Relaxed structures from a DFT study of these cases:
- rutile TiO2 with 1 Dy for Ti and 1 Ta for Ti in 8 formula units; lowest arrangement found, stress-free
- anatase TiO2 with 1 Dy for Ti and 1 Ta for Ti in 8 formula units; lowest arrangement found, stress-free
- α-PbO2-type TiO2 with 1 Dy for Ti and 1 Ta for Ti in 8 formula units; lowest arrangement found, stress-free

They can include metastable forms, forms that only their symmetry keeps from distorting, and reference structures, such as a clean host or a free molecule. Many lattices were held, and may come from another functional. Learned potentials proposed many of the starting structures, and made any amorphous part.

A crystal, started in the rutile structure (DyTaTi6O16), loosely relaxed in PBEsol with the lattice free:
{"group": "Cm", "cell": {"a": 13.885, "b": 6.505, "c": 6.793, "beta": 119.2}, "sites": [["Dy", "2a", 0.1326, 0.5, 0.13], ["O", "2a", 0.129, 0, 0.9352], ["O", "2a", 0.132, 0.5, 0.8105], ["O", "2a", 0.1336, 0.5, 0.4516], ["O", "2a", 0.1354, 0, 0.316], ["O", "2a", 0.3803, 0.5, 0.0747], ["O", "2a", 0.3814, 0.5, 0.6802], ["O", "2a", 0.3849, 0, 0.1936], ["O", "2a", 0.3889, 0, 0.5796], ["O", "4b", 0.0136, 0.1943, 0.5102], ["O", "4b", 0.2539, 0.1928, 0.7571], ["O", "4b", 0.2784, 0.2951, 0.2755], ["O", "4b", 0.4876, 0.2081, 0.992], ["Ta", "2a", 0.2646, 0.5, 0.7481], ["Ti", "2a", 0.0125, 0.5, 0.5242], ["Ti", "2a", 0.016, 0, 0.0218], ["Ti", "2a", 0.129, 0, 0.6607], ["Ti", "2a", 0.2698, 0, 0.2978], ["Ti", "2a", 0.3804, 0, 0.9197], ["Ti", "2a", 0.3868, 0.5, 0.3672]]}

A crystal, started in the rutile structure (DyTaTi6O16), relaxed in PBEsol with the lattice free:
{"group": "Cm", "cell": {"a": 13.857, "b": 6.528, "c": 6.776, "beta": 119.09}, "sites": [["Dy", "2a", 0.3702, 0.5, 0.3713], ["O", "2a", 0.1157, 0, 0.9277], ["O", "2a", 0.1172, 0, 0.316], ["O", "2a", 0.1196, 0.5, 0.4324], ["O", "2a", 0.1254, 0.5, 0.8214], ["O", "2a", 0.3643, 0, 0.1679], ["O", "2a", 0.3692, 0.5, 0.0499], ["O", "2a", 0.3701, 0.5, 0.6929], ["O", "2a", 0.3705, 0, 0.5594], ["O", "4b", 0.0146, 0.2057, 0.5174], ["O", "4b", 0.2241, 0.2971, 0.2318], ["O", "4b", 0.2491, 0.1946, 0.7477], ["O", "4b", 0.4901, 0.194, 0.995], ["Ta", "2a", 0.2432, 0, 0.2352], ["Ti", "2a", 0.0071, 0.5, 0.541], ["Ti", "2a", 0.1098, 0.5, 0.1545], ["Ti", "2a", 0.1226, 0, 0.596], ["Ti", "2a", 0.25, 0.5, 0.766], ["Ti", "2a", 0.3669, 0, 0.8782], ["Ti", "2a", 0.4909, 0.5, 0.9761]]}

A crystal, started in the rutile structure (DyTaTi6O16), relaxed in r2SCAN+rVV10 with the lattice free:
{"group": "Cm", "cell": {"a": 13.873, "b": 6.526, "c": 6.738, "beta": 118.88}, "sites": [["Dy", "2a", 0.3702, 0.5, 0.3717], ["O", "2a", 0.1161, 0, 0.9261], ["O", "2a", 0.1174, 0, 0.3167], ["O", "2a", 0.1204, 0.5, 0.4323], ["O", "2a", 0.1248, 0.5, 0.8224], ["O", "2a", 0.3652, 0, 0.1705], ["O", "2a", 0.3692, 0.5, 0.0498], ["O", "2a", 0.3702, 0.5, 0.6937], ["O", "2a", 0.3703, 0, 0.5614], ["O", "4b", 0.0143, 0.2062, 0.5174], ["O", "4b", 0.2245, 0.2966, 0.2319], ["O", "4b", 0.249, 0.1946, 0.7486], ["O", "4b", 0.4903, 0.1942, 0.995], ["Ta", "2a", 0.2426, 0, 0.2332], ["Ti", "2a", 0.0067, 0.5, 0.5387], ["Ti", "2a", 0.1101, 0.5, 0.1509], ["Ti", "2a", 0.1223, 0, 0.5997], ["Ti", "2a", 0.2492, 0.5, 0.7644], ["Ti", "2a", 0.3671, 0, 0.8741], ["Ti", "2a", 0.4904, 0.5, 0.9783]]}

A crystal, started in the rutile structure (DyTaTi6O16), relaxed in LDA with the lattice free:
{"group": "Cm", "cell": {"a": 13.737, "b": 6.486, "c": 6.671, "beta": 118.97}, "sites": [["Dy", "2a", 0.3704, 0.5, 0.3726], ["O", "2a", 0.1157, 0, 0.9235], ["O", "2a", 0.1175, 0, 0.3166], ["O", "2a", 0.1205, 0.5, 0.4328], ["O", "2a", 0.1244, 0.5, 0.8232], ["O", "2a", 0.3679, 0, 0.1745], ["O", "2a", 0.3691, 0.5, 0.6928], ["O", "2a", 0.3699, 0.5, 0.0512], ["O", "2a", 0.37, 0, 0.5633], ["O", "4b", 0.0146, 0.2065, 0.518], ["O", "4b", 0.2243, 0.2972, 0.2306], ["O", "4b", 0.2492, 0.1949, 0.7506], ["O", "4b", 0.4902, 0.1948, 0.9943], ["Ta", "2a", 0.2426, 0, 0.232], ["Ti", "2a", 0.0053, 0.5, 0.5348], ["Ti", "2a", 0.11, 0.5, 0.1481], ["Ti", "2a", 0.123, 0, 0.6024], ["Ti", "2a", 0.2478, 0.5, 0.7632], ["Ti", "2a", 0.3675, 0, 0.8725], ["Ti", "2a", 0.4899, 0.5, 0.9795]]}

A crystal, started in the columbite structure (DyTaTi6O16), relaxed in PBEsol with the lattice free:
{"group": "C2", "cell": {"a": 9.299, "b": 10.811, "c": 4.965, "beta": 93.66}, "sites": [["Dy", "2a", 0, 0.3768, 0], ["O", "4c", 0.1093, 0.956, 0.3393], ["O", "4c", 0.1146, 0.0567, 0.8203], ["O", "4c", 0.1157, 0.5559, 0.8375], ["O", "4c", 0.1227, 0.698, 0.3438], ["O", "4c", 0.1276, 0.4531, 0.3541], ["O", "4c", 0.131, 0.2764, 0.7156], ["O", "4c", 0.1361, 0.2042, 0.2509], ["O", "4c", 0.1418, 0.8144, 0.8654], ["Ta", "2b", 0, 0.1261, 0.5], ["Ti", "2a", 0, 0.9207, 0], ["Ti", "2b", 0, 0.5808, 0.5], ["Ti", "4c", 0.2327, 0.6592, 0.036], ["Ti", "4c", 0.2348, 0.8422, 0.5272]]}

A crystal, started in the columbite structure (DyTaTi6O16), loosely relaxed in r2SCAN+rVV10 with the lattice free:
{"group": "C2", "cell": {"a": 9.293, "b": 10.834, "c": 4.973, "beta": 93.54}, "sites": [["Dy", "2a", 0, 0.3775, 0], ["O", "4c", 0.1098, 0.9553, 0.3381], ["O", "4c", 0.1148, 0.0568, 0.8185], ["O", "4c", 0.1163, 0.5565, 0.8369], ["O", "4c", 0.1225, 0.6976, 0.3438], ["O", "4c", 0.1278, 0.4529, 0.3537], ["O", "4c", 0.132, 0.2771, 0.7182], ["O", "4c", 0.1359, 0.2035, 0.2531], ["O", "4c", 0.1412, 0.8143, 0.8648], ["Ta", "2b", 0, 0.1256, 0.5], ["Ti", "2a", 0, 0.9207, 0], ["Ti", "2b", 0, 0.5808, 0.5], ["Ti", "4c", 0.2326, 0.6595, 0.0352], ["Ti", "4c", 0.2349, 0.8425, 0.5259]]}

A crystal, started in the columbite structure (DyTaTi6O16), loosely relaxed in LDA with the lattice free:
{"group": "C2", "cell": {"a": 9.232, "b": 10.682, "c": 4.93, "beta": 93.74}, "sites": [["Dy", "2a", 0, 0.3756, 0], ["O", "4c", 0.1091, 0.9575, 0.3408], ["O", "4c", 0.1147, 0.056, 0.8225], ["O", "4c", 0.1156, 0.5545, 0.8372], ["O", "4c", 0.1218, 0.6997, 0.3438], ["O", "4c", 0.1281, 0.4543, 0.353], ["O", "4c", 0.1301, 0.2753, 0.7114], ["O", "4c", 0.1363, 0.2051, 0.2473], ["O", "4c", 0.1419, 0.8139, 0.8665], ["Ta", "2b", 0, 0.1261, 0.5], ["Ti", "2a", 0, 0.9215, 0], ["Ti", "2b", 0, 0.5797, 0.5], ["Ti", "4c", 0.2319, 0.6588, 0.0375], ["Ti", "4c", 0.2339, 0.8416, 0.5293]]}
